Relaxed point defects in WMo (Cmmm)

Each is one defect in a periodic cell, named by the atoms that it adds and removes. Nearby atoms may have rearranged, and its site needn't be the most stable one. Unless it was free, the lattice is the bulk crystal's, which may come from another functional.

Pt in place of one W atom (Mo24PtW23), relaxed in r2SCAN:
48
Lattice="9.4784 0 0 3.1595 0 -8.9366 0 8.942 -4.4683" pbc="T T T"
Mo 4.747 4.477 -11.17
Mo 7.904 4.474 -11.169
Mo 11.061 4.471 -11.168
Mo 3.162 6.749 -11.203
Mo 6.324 6.707 -11.173
Mo 9.484 6.712 -11.17
Pt 3.165 0.004 -8.935
W 6.301 0.004 -8.935
W 9.506 0.002 -8.935
W 7.906 2.238 -8.935
W 4.769 2.274 -8.933
W 11.038 2.269 -8.933
W 3.163 4.481 -8.949
W 6.33 4.483 -8.934
W 9.48 4.496 -8.922
W 4.743 6.706 -8.932
W 7.903 6.707 -8.937
W 11.064 6.705 -8.933
Mo 4.775 0.002 -6.664
Mo 7.905 0.003 -6.699
Mo 11.033 0.003 -6.658
Mo 3.162 2.198 -6.739
Mo 6.325 2.238 -6.701
Mo 9.483 2.24 -6.7
Mo 1.585 4.474 -6.701
Mo 4.745 4.475 -6.698
Mo 7.904 4.473 -6.703
Mo 3.165 6.708 -6.701
Mo 6.323 6.71 -6.7
Mo 9.485 6.75 -6.662
W 3.172 0.004 -4.476
W 6.324 0.003 -4.466
W 9.477 0.002 -4.457
W 1.584 2.243 -4.468
W 4.745 2.241 -4.464
W 7.905 2.242 -4.469
W 3.168 4.451 -4.479
W 6.319 4.465 -4.467
W 9.486 4.467 -4.453
W 1.61 6.678 -4.469
W 4.743 6.71 -4.466
W 7.88 6.674 -4.468
Mo 1.616 0.003 -2.275
Mo 7.874 0.004 -2.269
Mo 4.744 0.002 -2.233
Mo 3.163 2.237 -2.232
Mo 6.324 2.24 -2.228
Mo 9.486 2.198 -2.198

Pt in place of one Mo atom (Mo23PtW24), relaxed in r2SCAN:
48
Lattice="9.4784 0 0 3.1595 0 -8.9366 0 8.942 -4.4683" pbc="T T T"
Mo 4.746 4.457 -11.156
Mo 3.138 6.667 -11.168
Mo 6.351 6.67 -11.17
Mo 9.482 6.707 -11.169
W 4.742 6.735 -8.973
W 9.484 0.003 -8.934
W 4.747 2.212 -8.896
W 7.905 2.237 -8.936
W 11.062 2.241 -8.932
W 3.164 4.472 -8.934
W 6.324 4.476 -8.936
W 9.484 4.474 -8.935
W 7.905 6.707 -8.937
W 11.062 6.711 -8.934
Pt 4.744 0.003 -6.701
Mo 7.874 0.003 -6.701
Mo 11.095 0.003 -6.701
Mo 9.484 2.241 -6.701
Mo 3.138 2.278 -6.699
Mo 6.351 2.281 -6.701
Mo 1.579 4.499 -6.688
Mo 4.743 4.49 -6.713
Mo 7.912 4.483 -6.7
Mo 3.165 6.702 -6.699
Mo 6.324 6.708 -6.698
Mo 9.483 6.71 -6.704
W 9.483 0.002 -4.467
W 1.583 2.24 -4.465
W 4.742 2.211 -4.508
W 7.906 2.238 -4.466
W 3.165 4.474 -4.466
W 6.323 4.473 -4.464
W 9.485 4.475 -4.468
W 4.746 6.708 -4.468
W 7.901 6.71 -4.466
W 3.14 0.002 -4.428
W 6.349 0.003 -4.435
W 1.587 6.737 -4.425
Mo 1.581 0.002 -2.219
Mo 4.749 0.004 -2.246
Mo 7.904 0.003 -2.232
Mo 3.164 2.246 -2.234
Mo 6.324 2.238 -2.229
Mo 9.484 2.24 -2.235
Mo 4.75 4.449 -2.245
Mo 7.896 4.465 -2.233
W 3.19 0.003 -0.036
W 9.459 0.003 -0.03

One W vacancy (Mo24W23), relaxed in r2SCAN:
47
Lattice="9.4784 0 0 3.1595 0 -8.9366 0 8.942 -4.4683" pbc="T T T"
Mo 4.744 4.476 -11.169
Mo 7.904 4.474 -11.169
Mo 11.064 4.472 -11.169
Mo 3.164 6.74 -11.187
Mo 6.319 6.713 -11.166
Mo 9.487 6.711 -11.173
W 6.305 0.005 -8.933
W 4.733 2.221 -8.932
W 7.905 2.237 -8.936
W 11.076 2.218 -8.935
W 3.163 4.47 -8.94
W 6.319 4.461 -8.933
W 9.49 4.468 -8.933
W 4.743 6.704 -8.928
W 7.903 6.706 -8.942
W 11.065 6.699 -8.934
Mo 4.731 0.003 -6.721
Mo 7.906 0.005 -6.698
Mo 11.073 0.002 -6.708
Mo 3.165 2.213 -6.714
Mo 6.319 2.235 -6.698
Mo 9.488 2.235 -6.708
Mo 1.585 4.474 -6.701
Mo 4.744 4.481 -6.694
Mo 7.905 4.467 -6.707
Mo 3.161 6.713 -6.694
Mo 6.329 6.713 -6.704
Mo 9.484 6.735 -6.687
W 3.16 0.004 -4.46
W 6.324 0.003 -4.466
W 9.489 0.001 -4.473
W 1.584 2.249 -4.467
W 4.746 2.242 -4.46
W 7.906 2.244 -4.474
W 3.159 4.48 -4.469
W 6.33 4.487 -4.468
W 9.485 4.478 -4.461
W 1.573 6.73 -4.466
W 4.743 6.712 -4.465
W 7.915 6.727 -4.469
Mo 1.576 0.004 -2.224
Mo 4.743 0.001 -2.235
Mo 7.917 0.003 -2.211
Mo 3.161 2.237 -2.229
Mo 6.33 2.235 -2.235
Mo 9.485 2.207 -2.214
W 6.344 0.001 0

One Mo vacancy (Mo23W24), relaxed in r2SCAN:
47
Lattice="9.4784 0 0 3.1595 0 -8.9366 0 8.942 -4.4683" pbc="T T T"
Mo 4.745 4.474 -11.163
Mo 7.9 4.483 -11.172
Mo 11.068 4.491 -11.17
Mo 3.171 6.727 -11.17
Mo 6.318 6.729 -11.169
Mo 9.483 6.712 -11.168
W 4.743 6.73 -8.96
W 3.18 0.002 -8.916
W 6.311 0.004 -8.931
W 4.746 2.217 -8.909
W 7.9 2.236 -8.935
W 11.068 2.235 -8.941
W 3.164 4.473 -8.935
W 6.325 4.475 -8.934
W 9.484 4.474 -8.935
W 7.9 6.713 -8.928
W 11.067 6.712 -8.934
Mo 7.878 0.004 -6.699
Mo 11.089 0.002 -6.702
Mo 3.171 2.219 -6.7
Mo 6.318 2.22 -6.699
Mo 9.484 2.236 -6.701
Mo 1.589 4.466 -6.698
Mo 4.743 4.474 -6.706
Mo 7.9 4.457 -6.699
Mo 3.166 6.7 -6.7
Mo 6.322 6.707 -6.695
Mo 9.483 6.711 -6.707
W 3.178 0.002 -4.471
W 6.31 0.004 -4.485
W 9.485 0.004 -4.464
W 1.589 2.235 -4.469
W 4.744 2.221 -4.486
W 7.899 2.235 -4.46
W 3.165 4.474 -4.466
W 6.324 4.48 -4.461
W 9.484 4.468 -4.471
W 4.741 6.713 -4.463
W 7.909 6.714 -4.473
W 1.585 6.727 -4.446
Mo 1.591 0.003 -2.236
Mo 4.739 0.003 -2.228
Mo 7.904 0.003 -2.232
Mo 3.164 2.248 -2.233
Mo 6.325 2.237 -2.226
Mo 9.485 2.241 -2.238
W 6.324 0.002 -0.001
